Relaxed structures from a DFT study of an adlayer of CO on Al/Ni-terminated NiAl(110)

They can include metastable forms and reference structures, such as a clean host or a free molecule. Learned potentials proposed many of the starting structures, and made any amorphous part.

A slab (Al32C8Ni32O8), relaxed in rev-vdW-DF2 with the first 32 atoms held:
80
Lattice="9.9787 0 0 -3.3262 9.408 0 0 0 22.5" pbc="T T F"
Ni 0 0 6
Al 2.495 0 6
Ni 4.989 0 6
Al 7.484 0 6
Al -0.832 2.352 6
Ni 1.663 2.352 6
Al 4.158 2.352 6
Ni 6.652 2.352 6
Ni -1.663 4.704 6
Al 0.832 4.704 6
Ni 3.326 4.704 6
Al 5.821 4.704 6
Al -2.495 7.056 6
Ni 0 7.056 6
Al 2.495 7.056 6
Ni 4.989 7.056 6
Al 0.832 1.176 8.037
Ni 3.326 1.176 8.037
Al 5.821 1.176 8.037
Ni 8.316 1.176 8.037
Ni 0 3.528 8.037
Al 2.495 3.528 8.037
Ni 4.989 3.528 8.037
Al 7.484 3.528 8.037
Al -0.832 5.88 8.037
Ni 1.663 5.88 8.037
Al 4.158 5.88 8.037
Ni 6.653 5.88 8.037
Ni -1.663 8.232 8.037
Al 0.832 8.232 8.037
Ni 3.326 8.232 8.037
Al 5.821 8.232 8.037
Ni -0.001 0.001 10.028
Ni -1.662 4.703 10.029
Ni 3.325 4.705 10.03
Ni 1.664 9.407 10.029
Al 2.495 -0.001 10.084
Al 7.484 0 10.083
Al -0.832 2.351 10.083
Ni 1.663 2.35 10.084
Al 4.158 2.352 10.084
Ni 6.652 2.352 10.084
Al 0.832 4.703 10.082
Al 5.821 4.704 10.084
Al -2.494 7.056 10.084
Ni 0 7.056 10.084
Al 2.495 7.056 10.082
Ni 4.991 7.056 10.084
Al 0.81 1.142 12.058
Al 5.798 1.144 12.058
Al 2.518 3.558 12.057
Al 7.507 3.559 12.058
Al -0.852 5.847 12.058
Al 4.137 5.848 12.057
Al 0.856 8.262 12.058
Al 5.845 8.263 12.058
Ni 3.283 1.205 12.217
Ni 8.279 1.201 12.214
Ni 0.037 3.5 12.213
Ni 5.032 3.497 12.217
Ni 1.629 5.904 12.212
Ni 6.611 5.91 12.217
Ni -1.617 8.199 12.218
Ni 3.365 8.205 12.213
C 3.098 1.333 13.974
C 8.139 1.298 13.977
C 0.177 3.399 13.976
C 5.209 3.371 13.975
C 1.497 5.996 13.976
C 6.43 6.039 13.975
C -1.428 8.065 13.974
C 3.506 8.104 13.976
O 2.971 1.42 15.119
O 8.048 1.362 15.125
O 0.269 3.332 15.124
O 5.329 3.285 15.12
O 1.41 6.056 15.125
O 6.306 6.127 15.119
O -1.299 7.973 15.118
O 3.599 8.038 15.125

A slab (Al32C8Ni32O8), relaxed in rev-vdW-DF2 with the first 32 atoms held:
80
Lattice="9.9787 0 0 -3.3262 9.408 0 0 0 22.5" pbc="T T F"
Ni 0 0 6
Al 2.495 0 6
Ni 4.989 0 6
Al 7.484 0 6
Al -0.832 2.352 6
Ni 1.663 2.352 6
Al 4.158 2.352 6
Ni 6.652 2.352 6
Ni -1.663 4.704 6
Al 0.832 4.704 6
Ni 3.326 4.704 6
Al 5.821 4.704 6
Al -2.495 7.056 6
Ni 0 7.056 6
Al 2.495 7.056 6
Ni 4.989 7.056 6
Al 0.832 1.176 8.037
Ni 3.326 1.176 8.037
Al 5.821 1.176 8.037
Ni 8.316 1.176 8.037
Ni 0 3.528 8.037
Al 2.495 3.528 8.037
Ni 4.989 3.528 8.037
Al 7.484 3.528 8.037
Al -0.832 5.88 8.037
Ni 1.663 5.88 8.037
Al 4.158 5.88 8.037
Ni 6.653 5.88 8.037
Ni -1.663 8.232 8.037
Al 0.832 8.232 8.037
Ni 3.326 8.232 8.037
Al 5.821 8.232 8.037
Ni 1.664 2.352 10.036
Ni 6.653 2.352 10.026
Ni 0.001 7.056 10.034
Ni 4.99 7.056 10.024
Al 2.495 -0.001 10.081
Ni 4.991 0.004 10.084
Al 7.485 -0.001 10.085
Al -0.83 2.347 10.083
Al 4.159 2.355 10.083
Al 0.834 4.704 10.081
Ni 3.33 4.709 10.084
Al 5.823 4.704 10.085
Ni 8.316 4.699 10.083
Al -2.494 7.051 10.084
Al 2.496 7.059 10.084
Ni 6.652 9.401 10.083
Al 0.856 1.197 12.056
Al 5.844 1.212 12.059
Al 2.477 3.503 12.056
Al 7.467 3.488 12.059
Al -0.805 5.902 12.056
Al 4.183 5.917 12.06
Al 0.811 8.206 12.056
Al 5.802 8.191 12.06
Ni 8.361 1.139 12.218
Ni 3.363 1.154 12.211
Ni -0.03 3.545 12.21
Ni 4.951 3.561 12.218
Ni 6.701 5.842 12.22
Ni 1.703 5.858 12.212
Ni -1.696 8.25 12.212
Ni 3.285 8.265 12.219
C 8.536 1.01 13.976
C 3.5 1.06 13.975
C -0.157 3.633 13.975
C 4.78 3.687 13.976
C 6.887 5.707 13.976
C 1.846 5.762 13.975
C -1.834 8.344 13.975
C 3.109 8.394 13.977
O 8.653 0.922 15.122
O 3.593 1 15.124
O -0.242 3.69 15.125
O 4.667 3.774 15.122
O 7.011 5.615 15.121
O 1.942 5.7 15.124
O -1.928 8.404 15.124
O 2.992 8.482 15.122

A slab (Al32C9Ni32O9), relaxed in rev-vdW-DF2 with the first 32 atoms held:
82
Lattice="9.9787 0 0 -3.3262 9.408 0 0 0 22.5" pbc="T T F"
Ni 0 0 6
Al 2.495 0 6
Ni 4.989 0 6
Al 7.484 0 6
Al -0.832 2.352 6
Ni 1.663 2.352 6
Al 4.158 2.352 6
Ni 6.652 2.352 6
Ni -1.663 4.704 6
Al 0.832 4.704 6
Ni 3.326 4.704 6
Al 5.821 4.704 6
Al -2.495 7.056 6
Ni 0 7.056 6
Al 2.495 7.056 6
Ni 4.989 7.056 6
Al 0.832 1.176 8.037
Ni 3.326 1.176 8.037
Al 5.821 1.176 8.037
Ni 8.316 1.176 8.037
Ni 0 3.528 8.037
Al 2.495 3.528 8.037
Ni 4.989 3.528 8.037
Al 7.484 3.528 8.037
Al -0.832 5.88 8.037
Ni 1.663 5.88 8.037
Al 4.158 5.88 8.037
Ni 6.653 5.88 8.037
Ni -1.663 8.232 8.037
Al 0.832 8.232 8.037
Ni 3.326 8.232 8.037
Al 5.821 8.232 8.037
Ni 4.979 0.009 10.047
Ni 6.641 2.357 10.049
Ni -1.649 4.694 10.047
Ni 0.012 7.045 10.05
Ni 0.017 0.02 10.078
Al 2.49 0.003 10.07
Al -0.824 2.345 10.07
Al 4.162 2.349 10.084
Ni 1.688 2.384 10.116
Al 0.831 4.704 10.083
Ni 3.304 4.67 10.113
Al 5.817 4.706 10.071
Ni 4.975 7.032 10.078
Al 2.502 7.051 10.071
Al 7.478 7.059 10.066
Al 4.168 9.4 10.066
Al 5.88 1.131 12.028
Al 7.49 3.524 12.017
Al -0.884 5.914 12.028
Al 0.836 8.23 12.017
Al 5.825 8.227 12.038
Al 0.859 1.204 12.078
Al 4.138 5.843 12.077
Ni 3.391 1.131 12.185
Ni 8.359 1.152 12.203
Al 2.5 3.526 12.223
Ni 5.058 3.478 12.186
Ni -0.054 3.566 12.185
Ni 1.603 5.921 12.185
Ni 6.616 5.894 12.204
Ni 3.362 8.195 12.205
Ni -1.689 8.258 12.202
C 3.693 0.873 13.915
C 5.414 3.266 13.912
C -0.391 3.759 13.916
C 1.291 6.18 13.913
C 8.469 1.087 13.97
C 6.501 5.95 13.972
C 3.458 8.102 13.972
C -1.776 8.332 13.97
C 2.515 3.537 14.253
O 3.895 0.704 15.042
O 5.648 3.125 15.036
O -0.615 3.89 15.044
O 1.082 6.349 15.039
O 8.547 1.042 15.121
O 6.419 5.987 15.123
O 3.523 8.034 15.122
O -1.837 8.385 15.122
O 2.525 3.544 15.397

A slab (Al32C9Ni32O9), relaxed in rev-vdW-DF2 with the first 32 atoms held:
82
Lattice="9.9787 0 0 -3.3262 9.408 0 0 0 22.5" pbc="T T F"
Ni 0 0 6
Al 2.495 0 6
Ni 4.989 0 6
Al 7.484 0 6
Al -0.832 2.352 6
Ni 1.663 2.352 6
Al 4.158 2.352 6
Ni 6.652 2.352 6
Ni -1.663 4.704 6
Al 0.832 4.704 6
Ni 3.326 4.704 6
Al 5.821 4.704 6
Al -2.495 7.056 6
Ni 0 7.056 6
Al 2.495 7.056 6
Ni 4.989 7.056 6
Al 0.832 1.176 8.037
Ni 3.326 1.176 8.037
Al 5.821 1.176 8.037
Ni 8.316 1.176 8.037
Ni 0 3.528 8.037
Al 2.495 3.528 8.037
Ni 4.989 3.528 8.037
Al 7.484 3.528 8.037
Al -0.832 5.88 8.037
Ni 1.663 5.88 8.037
Al 4.158 5.88 8.037
Ni 6.653 5.88 8.037
Ni -1.663 8.232 8.037
Al 0.832 8.232 8.037
Ni 3.326 8.232 8.037
Al 5.821 8.232 8.037
Ni 4.978 0.009 10.048
Ni 6.639 2.358 10.047
Ni 0.013 7.046 10.046
Ni 0.016 0.023 10.079
Al 2.489 0.004 10.071
Al -0.827 2.348 10.07
Al 4.159 2.349 10.084
Ni 1.686 2.385 10.112
Ni -1.651 4.698 10.051
Al 0.829 4.705 10.084
Ni 3.303 4.67 10.116
Al 5.815 4.708 10.07
Ni 4.975 7.034 10.079
Al 2.502 7.051 10.071
Al 7.477 7.063 10.066
Al 4.166 9.402 10.067
Al 5.877 1.135 12.029
Al 7.481 3.527 12.016
Al -0.884 5.923 12.028
Al 0.833 8.229 12.017
Al 5.822 8.232 12.038
Al 0.854 1.211 12.077
Al 4.138 5.846 12.078
Ni 3.391 1.129 12.186
Ni 8.355 1.158 12.204
Al 2.494 3.526 12.223
Ni 5.047 3.484 12.185
Ni -0.065 3.574 12.185
Ni 1.605 5.92 12.186
Ni 6.617 5.898 12.2
Ni 3.36 8.198 12.203
Ni -1.695 8.267 12.206
C 3.708 0.861 13.912
C 5.382 3.288 13.917
C -0.421 3.784 13.911
C 1.308 6.173 13.917
C 8.46 1.104 13.972
C 6.525 5.951 13.969
C 3.461 8.11 13.97
C -1.8 8.366 13.972
C 2.475 3.5 14.253
O 3.919 0.686 15.037
O 5.603 3.154 15.045
O -0.654 3.925 15.036
O 1.107 6.34 15.044
O 8.535 1.068 15.124
O 6.46 5.987 15.121
O 3.532 8.045 15.121
O -1.872 8.439 15.122
O 2.463 3.483 15.397

A slab (Al32C9Ni32O9), relaxed in rev-vdW-DF2 with the first 32 atoms held:
82
Lattice="9.9787 0 0 -3.3262 9.408 0 0 0 22.5" pbc="T T F"
Ni 0 0 6
Al 2.495 0 6
Ni 4.989 0 6
Al 7.484 0 6
Al -0.832 2.352 6
Ni 1.663 2.352 6
Al 4.158 2.352 6
Ni 6.652 2.352 6
Ni -1.663 4.704 6
Al 0.832 4.704 6
Ni 3.326 4.704 6
Al 5.821 4.704 6
Al -2.495 7.056 6
Ni 0 7.056 6
Al 2.495 7.056 6
Ni 4.989 7.056 6
Al 0.832 1.176 8.037
Ni 3.326 1.176 8.037
Al 5.821 1.176 8.037
Ni 8.316 1.176 8.037
Ni 0 3.528 8.037
Al 2.495 3.528 8.037
Ni 4.989 3.528 8.037
Al 7.484 3.528 8.037
Al -0.832 5.88 8.037
Ni 1.663 5.88 8.037
Al 4.158 5.88 8.037
Ni 6.653 5.88 8.037
Ni -1.663 8.232 8.037
Al 0.832 8.232 8.037
Ni 3.326 8.232 8.037
Al 5.821 8.232 8.037
Ni 9.959 0.024 10.045
Ni 0.021 7.031 10.044
Ni 5.025 7.079 10.048
Ni 1.629 9.385 10.047
Al 7.459 0.011 10.069
Ni 1.647 2.307 10.062
Al 4.147 2.335 10.066
Ni 6.643 2.367 10.096
Al 9.128 2.374 10.073
Ni -1.647 4.749 10.063
Al 0.851 4.682 10.073
Ni 3.336 4.689 10.095
Al 5.832 4.721 10.066
Al 2.521 7.045 10.069
Al -2.471 7.088 10.115
Al -0.854 9.376 10.114
Al 5.764 1.159 12.038
Al 7.477 3.599 12.05
Al 4.215 5.896 12.038
Al 0.877 8.181 12.04
Al 5.777 8.284 12.041
Al 0.769 1.2 12.075
Al 2.502 3.456 12.05
Al -0.769 5.857 12.076
Ni 3.309 1.113 12.22
Ni 8.193 1.258 12.166
Ni 0 3.529 12.226
Ni 4.989 3.527 12.171
Ni 1.786 5.798 12.165
Ni 6.668 5.942 12.219
Ni 3.327 8.232 12.233
Ni -1.663 8.233 12.448
C -0.646 7.331 13.741
C -2.679 9.127 13.745
C 7.949 1.435 13.916
C 4.992 3.526 13.944
C 2.034 5.62 13.914
C 3.35 1.046 13.998
C 0.001 3.528 14.002
C 6.63 6.008 13.997
C 3.327 8.232 14.008
O -0.442 7.269 14.899
O -2.882 9.194 14.902
O 3.355 0.958 15.147
O 7.804 1.538 15.056
O 4.994 3.524 15.098
O 2.181 5.515 15.054
O 6.626 6.094 15.146
O 0.002 3.529 15.154
O 3.327 8.232 15.161

A slab (Al32C9Ni32O9), relaxed in rev-vdW-DF2 with the first 32 atoms held:
82
Lattice="9.9787 0 0 -3.3262 9.408 0 0 0 22.5" pbc="T T F"
Ni 0 0 6
Al 2.495 0 6
Ni 4.989 0 6
Al 7.484 0 6
Al -0.832 2.352 6
Ni 1.663 2.352 6
Al 4.158 2.352 6
Ni 6.652 2.352 6
Ni -1.663 4.704 6
Al 0.832 4.704 6
Ni 3.326 4.704 6
Al 5.821 4.704 6
Al -2.495 7.056 6
Ni 0 7.056 6
Al 2.495 7.056 6
Ni 4.989 7.056 6
Al 0.832 1.176 8.037
Ni 3.326 1.176 8.037
Al 5.821 1.176 8.037
Ni 8.316 1.176 8.037
Ni 0 3.528 8.037
Al 2.495 3.528 8.037
Ni 4.989 3.528 8.037
Al 7.484 3.528 8.037
Al -0.832 5.88 8.037
Ni 1.663 5.88 8.037
Al 4.158 5.88 8.037
Ni 6.653 5.88 8.037
Ni -1.663 8.232 8.037
Al 0.832 8.232 8.037
Ni 3.326 8.232 8.037
Al 5.821 8.232 8.037
Ni 6.672 2.327 10.044
Ni 1.699 2.373 10.048
Ni 3.307 4.729 10.046
Ni 8.282 4.68 10.047
Al 2.507 0.015 10.066
Ni 5.007 0.044 10.063
Al -0.805 2.339 10.069
Al 4.182 2.383 10.114
Al 0.808 4.713 10.069
Al 5.799 4.671 10.115
Ni 4.973 7.01 10.063
Al 7.475 7.037 10.066
Ni -0.007 7.07 10.096
Al 2.477 7.077 10.073
Ni -3.316 9.39 10.095
Al 4.179 9.385 10.074
Al 0.891 1.189 12.037
Al 7.532 3.472 12.038
Al 2.454 3.577 12.04
Al -0.884 5.86 12.037
Al 5.887 1.147 12.077
Al 4.1 5.901 12.079
Al 5.832 8.155 12.051
Al 0.827 8.301 12.05
Ni 8.444 1.089 12.166
Ni 3.341 1.236 12.218
Ni 0.003 3.524 12.232
Ni 6.643 5.811 12.222
Ni 1.545 5.96 12.164
Ni -1.66 8.228 12.172
Ni 3.33 8.229 12.225
Ni 4.995 3.522 12.447
C 5.997 2.599 13.742
C 3.987 4.429 13.743
C 8.694 0.91 13.915
C 1.3 6.136 13.913
C -1.662 8.225 13.944
C 3.294 1.306 13.996
C 0.006 3.524 14.007
C 6.695 5.73 13.998
C 3.331 8.23 14.001
O 6.203 2.542 14.899
O 3.783 4.488 14.901
O 8.843 0.804 15.055
O 3.283 1.395 15.145
O 6.709 5.63 15.147
O 1.153 6.24 15.053
O -1.665 8.224 15.098
O 0.007 3.523 15.159
O 3.332 8.231 15.154

A slab (Al32C10Ni32O10), relaxed in rev-vdW-DF2 with the first 32 atoms held:
84
Lattice="9.9787 0 0 -3.3262 9.408 0 0 0 22.5" pbc="T T F"
Ni 0 0 6
Al 2.495 0 6
Ni 4.989 0 6
Al 7.484 0 6
Al -0.832 2.352 6
Ni 1.663 2.352 6
Al 4.158 2.352 6
Ni 6.652 2.352 6
Ni -1.663 4.704 6
Al 0.832 4.704 6
Ni 3.326 4.704 6
Al 5.821 4.704 6
Al -2.495 7.056 6
Ni 0 7.056 6
Al 2.495 7.056 6
Ni 4.989 7.056 6
Al 0.832 1.176 8.037
Ni 3.326 1.176 8.037
Al 5.821 1.176 8.037
Ni 8.316 1.176 8.037
Ni 0 3.528 8.037
Al 2.495 3.528 8.037
Ni 4.989 3.528 8.037
Al 7.484 3.528 8.037
Al -0.832 5.88 8.037
Ni 1.663 5.88 8.037
Al 4.158 5.88 8.037
Ni 6.653 5.88 8.037
Ni -1.663 8.232 8.037
Al 0.832 8.232 8.037
Ni 3.326 8.232 8.037
Al 5.821 8.232 8.037
Ni 4.956 0.023 10.025
Ni -1.629 4.68 10.024
Ni 0.024 0.033 10.116
Al 2.484 0.003 10.068
Al -0.825 2.342 10.068
Al 4.154 2.361 10.068
Ni 6.654 2.351 10.066
Al 0.842 4.703 10.068
Ni 3.303 4.67 10.109
Al 5.82 4.714 10.061
Ni -0.001 7.056 10.066
Al 2.504 7.058 10.061
Ni 4.987 7.052 10.087
Al 7.471 7.053 10.06
Al 4.16 9.395 10.06
Ni 1.665 2.354 10.225
Al 5.841 1.129 12.005
Al 7.473 3.568 12.005
Al -0.883 5.882 12.005
Al 0.873 8.234 12.005
Al 4.135 5.848 12.06
Al 5.837 8.255 12.06
Ni 3.393 1.133 12.156
Al 0.827 1.169 12.217
Ni 8.264 1.197 12.166
Al 2.504 3.54 12.216
Ni 5.053 3.495 12.167
Ni -0.062 3.576 12.155
Ni 1.611 5.928 12.167
Ni 6.587 5.92 12.213
Ni -1.626 8.19 12.166
Ni 3.385 8.184 12.212
C 3.734 0.883 13.881
C 7.987 1.308 13.914
C 5.369 3.342 13.906
C -0.41 3.813 13.882
C 1.362 6.174 13.906
C -1.428 7.964 13.914
C 6.401 6.034 13.972
C 3.553 8.048 13.971
C 0.833 1.175 14.241
C 2.549 3.602 14.236
O 3.96 0.718 15.006
O 5.562 3.254 15.043
O -0.639 3.97 15.006
O 1.216 6.325 15.044
O 7.814 1.368 15.055
O 6.279 6.106 15.118
O -1.312 7.82 15.055
O 3.661 7.957 15.117
O 0.823 1.159 15.386
O 2.59 3.657 15.38

A slab (Al32C10Ni32O10), relaxed in rev-vdW-DF2 with the first 32 atoms held:
84
Lattice="9.9787 0 0 -3.3262 9.408 0 0 0 22.5" pbc="T T F"
Ni 0 0 6
Al 2.495 0 6
Ni 4.989 0 6
Al 7.484 0 6
Al -0.832 2.352 6
Ni 1.663 2.352 6
Al 4.158 2.352 6
Ni 6.652 2.352 6
Ni -1.663 4.704 6
Al 0.832 4.704 6
Ni 3.326 4.704 6
Al 5.821 4.704 6
Al -2.495 7.056 6
Ni 0 7.056 6
Al 2.495 7.056 6
Ni 4.989 7.056 6
Al 0.832 1.176 8.037
Ni 3.326 1.176 8.037
Al 5.821 1.176 8.037
Ni 8.316 1.176 8.037
Ni 0 3.528 8.037
Al 2.495 3.528 8.037
Ni 4.989 3.528 8.037
Al 7.484 3.528 8.037
Al -0.832 5.88 8.037
Ni 1.663 5.88 8.037
Al 4.158 5.88 8.037
Ni 6.653 5.88 8.037
Ni -1.663 8.232 8.037
Al 0.832 8.232 8.037
Ni 3.326 8.232 8.037
Al 5.821 8.232 8.037
Ni 6.652 2.353 10.043
Ni 8.314 4.705 10.043
Ni 0.004 7.053 10.043
Ni 1.667 9.405 10.043
Al 2.488 0.005 10.06
Al 7.496 0 10.067
Al -0.822 2.345 10.06
Al 4.149 2.349 10.067
Ni 1.667 2.354 10.131
Al 0.835 4.692 10.067
Al 5.801 4.718 10.054
Al 2.518 7.039 10.054
Al -2.495 7.066 10.067
Ni 6.652 9.404 10.131
Ni 3.308 4.673 10.155
Ni 5.012 7.084 10.155
Al 5.825 1.173 11.997
Al 7.455 3.548 11.991
Al -0.828 5.878 11.997
Al 0.868 8.206 11.991
Al 0.835 1.173 12.112
Al 4.162 5.878 12.1
Ni 3.375 1.112 12.171
Ni 8.276 1.234 12.171
Ni -0.068 3.545 12.171
Al 2.477 3.496 12.227
Ni 4.995 3.519 12.159
Ni 1.659 5.875 12.16
Ni 6.666 5.878 12.159
Ni -1.587 8.21 12.171
Ni 3.328 8.236 12.159
Al 5.846 8.258 12.227
C 3.724 0.889 13.895
C 7.935 1.452 13.898
C 5.174 3.425 13.92
C -0.389 3.78 13.899
C 6.83 5.741 13.919
C 1.503 6.007 13.92
C -1.262 7.973 13.899
C 3.152 8.328 13.92
C 2.356 3.314 14.249
C 5.969 8.428 14.249
O 3.937 0.746 15.024
O 7.725 1.594 15.027
O -0.592 3.92 15.029
O -1.055 7.831 15.028
O 5.294 3.356 15.067
O 6.946 5.653 15.065
O 1.391 6.091 15.067
O 3.034 8.396 15.068
O 2.279 3.198 15.385
O 6.048 8.537 15.386

A slab (Al32C10Ni32O10), relaxed in rev-vdW-DF2 with the first 32 atoms held:
84
Lattice="9.9787 0 0 -3.3262 9.408 0 0 0 22.5" pbc="T T F"
Ni 0 0 6
Al 2.495 0 6
Ni 4.989 0 6
Al 7.484 0 6
Al -0.832 2.352 6
Ni 1.663 2.352 6
Al 4.158 2.352 6
Ni 6.652 2.352 6
Ni -1.663 4.704 6
Al 0.832 4.704 6
Ni 3.326 4.704 6
Al 5.821 4.704 6
Al -2.495 7.056 6
Ni 0 7.056 6
Al 2.495 7.056 6
Ni 4.989 7.056 6
Al 0.832 1.176 8.037
Ni 3.326 1.176 8.037
Al 5.821 1.176 8.037
Ni 8.316 1.176 8.037
Ni 0 3.528 8.037
Al 2.495 3.528 8.037
Ni 4.989 3.528 8.037
Al 7.484 3.528 8.037
Al -0.832 5.88 8.037
Ni 1.663 5.88 8.037
Al 4.158 5.88 8.037
Ni 6.653 5.88 8.037
Ni -1.663 8.232 8.037
Al 0.832 8.232 8.037
Ni 3.326 8.232 8.037
Al 5.821 8.232 8.037
Ni 6.651 2.353 10.042
Ni 8.314 4.705 10.042
Ni 0.001 7.055 10.042
Ni 1.664 9.407 10.042
Al 2.483 0.008 10.058
Al -0.82 2.344 10.058
Ni 1.67 2.361 10.14
Al 4.149 2.353 10.067
Al 0.836 4.696 10.067
Al 5.803 4.717 10.056
Al 2.513 7.043 10.056
Al 7.48 7.064 10.067
Al 4.166 9.407 10.067
Ni 6.646 9.399 10.14
Ni 3.311 4.682 10.151
Ni 5.005 7.078 10.151
Al 5.821 1.176 11.997
Al 7.468 3.539 11.99
Al -0.832 5.88 11.996
Al 0.847 8.221 11.99
Al 0.831 1.176 12.112
Al 4.158 5.88 12.106
Ni 3.359 1.131 12.167
Ni 8.282 1.222 12.167
Ni -0.054 3.545 12.167
Al 2.485 3.514 12.227
Ni 5.009 3.517 12.162
Ni 1.647 5.896 12.162
Ni 6.669 5.864 12.162
Ni -1.609 8.215 12.167
Ni 3.306 8.244 12.162
Al 5.831 8.246 12.227
C 3.647 0.923 13.904
C 7.994 1.429 13.904
C 5.23 3.375 13.915
C -0.346 3.757 13.903
C 6.867 5.701 13.915
C 1.448 6.059 13.915
C -1.318 8.003 13.903
C 3.085 8.385 13.915
C 2.422 3.426 14.257
C 5.893 8.334 14.257
O 3.827 0.788 15.039
O 7.813 1.564 15.039
O -0.533 3.889 15.037
O -1.131 7.871 15.037
O 5.376 3.278 15.057
O 7 5.594 15.058
O 1.314 6.166 15.058
O 2.939 8.482 15.057
O 2.38 3.368 15.399
O 5.934 8.392 15.399

A slab (Al32C10Ni32O10), relaxed in rev-vdW-DF2 with the first 32 atoms held:
84
Lattice="9.9787 0 0 -3.3262 9.408 0 0 0 22.5" pbc="T T F"
Ni 0 0 6
Al 2.495 0 6
Ni 4.989 0 6
Al 7.484 0 6
Al -0.832 2.352 6
Ni 1.663 2.352 6
Al 4.158 2.352 6
Ni 6.652 2.352 6
Ni -1.663 4.704 6
Al 0.832 4.704 6
Ni 3.326 4.704 6
Al 5.821 4.704 6
Al -2.495 7.056 6
Ni 0 7.056 6
Al 2.495 7.056 6
Ni 4.989 7.056 6
Al 0.832 1.176 8.037
Ni 3.326 1.176 8.037
Al 5.821 1.176 8.037
Ni 8.316 1.176 8.037
Ni 0 3.528 8.037
Al 2.495 3.528 8.037
Ni 4.989 3.528 8.037
Al 7.484 3.528 8.037
Al -0.832 5.88 8.037
Ni 1.663 5.88 8.037
Al 4.158 5.88 8.037
Ni 6.653 5.88 8.037
Ni -1.663 8.232 8.037
Al 0.832 8.232 8.037
Ni 3.326 8.232 8.037
Al 5.821 8.232 8.037
Ni 4.987 0.001 10.043
Ni 6.654 2.351 10.042
Ni -1.662 4.702 10.043
Ni -0.002 7.057 10.042
Al 2.475 0.014 10.055
Al -0.812 2.338 10.055
Al 4.155 2.361 10.067
Al 0.841 4.704 10.067
Ni 3.322 4.698 10.135
Al 5.811 4.711 10.06
Al 2.505 7.049 10.059
Ni 4.994 7.062 10.135
Al 7.474 7.056 10.067
Al 4.161 9.399 10.067
Ni 1.681 2.377 10.153
Ni 6.634 9.383 10.154
Al 5.821 1.176 11.997
Al 7.508 3.511 11.99
Al -0.832 5.88 11.997
Al 0.807 8.248 11.99
Al 0.832 1.176 12.104
Al 4.158 5.88 12.112
Ni 3.338 1.167 12.161
Ni 8.305 1.183 12.161
Ni -0.011 3.538 12.161
Al 2.51 3.549 12.227
Ni 5.052 3.508 12.169
Ni 6.69 5.826 12.169
Ni 1.626 5.933 12.169
Ni -1.653 8.222 12.161
Al 5.805 8.21 12.227
Ni 3.263 8.251 12.169
C 3.513 1.012 13.918
C 8.134 1.335 13.919
C 5.357 3.274 13.901
C -0.215 3.668 13.917
C 6.994 5.607 13.902
C 1.321 6.151 13.903
C -1.454 8.095 13.918
C 2.957 8.484 13.9
C 2.598 3.672 14.254
C 5.711 8.079 14.254
O 5.552 3.131 15.032
O 7.182 5.466 15.035
O 1.132 6.292 15.035
O 2.764 8.623 15.032
O 3.636 0.91 15.062
O 8.014 1.435 15.064
O -0.35 3.759 15.061
O -1.321 8.004 15.062
O 2.653 3.749 15.395
O 5.65 7.995 15.393

A slab (Al32C12Ni32O12), relaxed in rev-vdW-DF2 with the first 32 atoms held:
88
Lattice="9.9787 0 0 -3.3262 9.408 0 0 0 22.5" pbc="T T F"
Ni 0 0 6
Al 2.495 0 6
Ni 4.989 0 6
Al 7.484 0 6
Al -0.832 2.352 6
Ni 1.663 2.352 6
Al 4.158 2.352 6
Ni 6.652 2.352 6
Ni -1.663 4.704 6
Al 0.832 4.704 6
Ni 3.326 4.704 6
Al 5.821 4.704 6
Al -2.495 7.056 6
Ni 0 7.056 6
Al 2.495 7.056 6
Ni 4.989 7.056 6
Al 0.832 1.176 8.037
Ni 3.326 1.176 8.037
Al 5.821 1.176 8.037
Ni 8.316 1.176 8.037
Ni 0 3.528 8.037
Al 2.495 3.528 8.037
Ni 4.989 3.528 8.037
Al 7.484 3.528 8.037
Al -0.832 5.88 8.037
Ni 1.663 5.88 8.037
Al 4.158 5.88 8.037
Ni 6.653 5.88 8.037
Ni -1.663 8.232 8.037
Al 0.832 8.232 8.037
Ni 3.326 8.232 8.037
Al 5.821 8.232 8.037
Al 7.478 0.006 10.044
Ni 1.669 2.349 10.048
Al 4.177 2.34 10.045
Al 9.142 2.358 10.045
Al 0.826 4.71 10.044
Ni 3.332 4.701 10.048
Al 5.84 4.692 10.045
Al -2.475 7.044 10.045
Al 2.489 7.062 10.045
Ni 4.996 7.053 10.048
Ni -3.32 9.405 10.048
Al -0.812 9.396 10.045
Ni 6.66 2.348 10.215
Ni -1.656 4.7 10.215
Ni 0.007 7.052 10.216
Ni 1.67 9.404 10.215
Al 0.846 1.168 11.981
Al 2.51 3.52 11.981
Al 4.172 5.872 11.981
Al 5.836 8.224 11.981
Ni 8.385 1.13 12.125
Ni 3.288 1.206 12.13
Ni 0.069 3.482 12.125
Ni 4.952 3.558 12.13
Ni 1.732 5.834 12.125
Ni 6.615 5.91 12.13
Ni 3.396 8.187 12.125
Ni -1.701 8.262 12.13
Al 5.834 1.167 12.209
Al 7.497 3.519 12.209
Al -0.818 5.871 12.209
Al 0.845 8.223 12.209
C 8.684 0.921 13.862
C 3.021 1.398 13.874
C 0.368 3.273 13.862
C 4.684 3.75 13.874
C 2.031 5.626 13.862
C 6.347 6.102 13.874
C 3.694 7.978 13.862
C -1.968 8.454 13.874
C 5.855 1.16 14.223
C 7.518 3.512 14.223
C -0.797 5.864 14.223
C 0.866 8.216 14.223
O 8.862 0.797 14.999
O 2.862 1.513 15.014
O 0.547 3.15 14.999
O 4.525 3.865 15.014
O 2.21 5.502 14.999
O 6.188 6.217 15.014
O 3.873 7.854 14.999
O -2.127 8.569 15.014
O 5.867 1.154 15.369
O 7.53 3.506 15.369
O -0.786 5.858 15.369
O 0.877 8.21 15.369
